Relaxed crystal structures

Hg3SO4 (C2), relaxed in r2SCAN+rVV10:
{"group": "C2", "cell": {"a": 10.425, "b": 4.062, "c": 10.549, "beta": 141.39}, "sites": [["S", "2a", 0, 0, 0], ["O", "4c", 0.902, 0.8071, 0.0257], ["O", "4c", 0.1621, 0.217, 0.184], ["Hg", "4c", 1.0541, 0.3579, 0.2986], ["Hg", "2b", 0, 0.3532, 0.5]]}

Hg3SO4 (C2), relaxed in r2SCAN+rVV10:
{"group": "C2", "cell": {"a": 7.767, "b": 6.913, "c": 5.717, "beta": 113.3}, "sites": [["S", "2a", 0, 0, 0], ["O", "4c", 0.1647, 0.1283, 1.0279], ["O", "4c", 0.9583, 0.883, 0.7695], ["Hg", "4c", 0.3009, -0.0014, 0.7695], ["Hg", "2b", 0.5, 0.9721, 0.5]]}

Hg3SO4 (Cm), relaxed in r2SCAN+rVV10:
{"group": "Cm", "cell": {"a": 10.021, "b": 5.846, "c": 4.788, "beta": 92.67}, "sites": [["Hg", "2a", 0, 0, 0], ["Hg", "2a", 0.2278, 0, 0.7555], ["Hg", "2a", 0.4859, 0, 0.7219], ["S", "2a", 0.7105, 0, 0.2648], ["O", "2a", 0.7029, 0, 0.9523], ["O", "2a", 0.8545, 0, 0.3561], ["O", "4b", 0.1424, 0.2948, 0.3727]]}

Hg2SO4 (C2), relaxed in r2SCAN+rVV10:
{"group": "C2", "cell": {"a": 9.056, "b": 4.255, "c": 7.533, "beta": 124.15}, "sites": [["Hg", "4c", 0.0574, 0, 0.6969], ["S", "2a", 0, 0.5932, 0], ["O", "4c", 0.0862, 0.4076, 0.1979], ["O", "4c", 0.1424, 0.8005, 0.016]]}

Hg2SO4 (C2/c), relaxed in r2SCAN+rVV10:
{"group": "C2/c", "cell": {"a": 9.005, "b": 4.335, "c": 14.875, "beta": 123.51}, "sites": [["Hg", "8f", 0.9458, 0.9195, 0.4049], ["S", "4e", 0, 0.5102, 0.25], ["O", "8f", 0.0962, 0.329, 0.3495], ["O", "8f", 0.1365, 0.7139, 0.2501]]}
